Relaxed crystal structures

Sm3CBi (Pm-3m), no spin, relaxed in r2SCAN:
{"group": "Pm-3m", "cell": {"a": 5.037}, "sites": [["Sm", "3c", 0, 0.5, 0.5], ["C", "1b", 0.5, 0.5, 0.5], ["Bi", "1a", 0, 0, 0]]}

Sm3CBi (Cmcm), relaxed in r2SCAN:
{"group": "Cmcm", "cell": {"a": 3.959, "b": 13.012, "c": 10.092}, "sites": [["C", "4a", 0, 0, 0], ["Bi", "4c", 0, 0.2506, 0.25], ["Sm", "4c", 0, 0.9521, 0.25], ["Sm", "8f", 0, 0.6233, 0.0447]]}

CaSm3C (R3m), relaxed in r2SCAN:
{"group": "R3m", "cell": {"a": 3.698, "c": 38.365}, "sites": [["C", "3a", 0, 0, 0], ["Sm", "3a", 0, 0, 0.3723], ["Sm", "3a", 0, 0, 0.789], ["Ca", "3a", 0, 0, 0.2067], ["Sm", "3a", 0, 0, 0.633]]}

Sm3ReC (Pmmm), relaxed in r2SCAN:
{"group": "Pmmm", "cell": {"a": 3.969, "b": 3.703, "c": 8.513}, "sites": [["Re", "1a", 0, 0, 0], ["C", "1b", 0.5, 0, 0], ["Sm", "2t", 0.5, 0.5, 0.2002], ["Sm", "1c", 0, 0, 0.5]]}

CaSm3C (Pm-3m), relaxed in r2SCAN:
{"group": "Pm-3m", "cell": {"a": 5.245}, "sites": [["Sm", "3c", 0, 0.5, 0.5], ["Ca", "1a", 0, 0, 0], ["C", "1b", 0.5, 0.5, 0.5]]}

Sm3CSb (Pm-3m), relaxed in PBEsol:
{"group": "Pm-3m", "cell": {"a": 4.935}, "sites": [["Sm", "3c", 0, 0.5, 0.5], ["Sb", "1a", 0, 0, 0], ["C", "1b", 0.5, 0.5, 0.5]]}
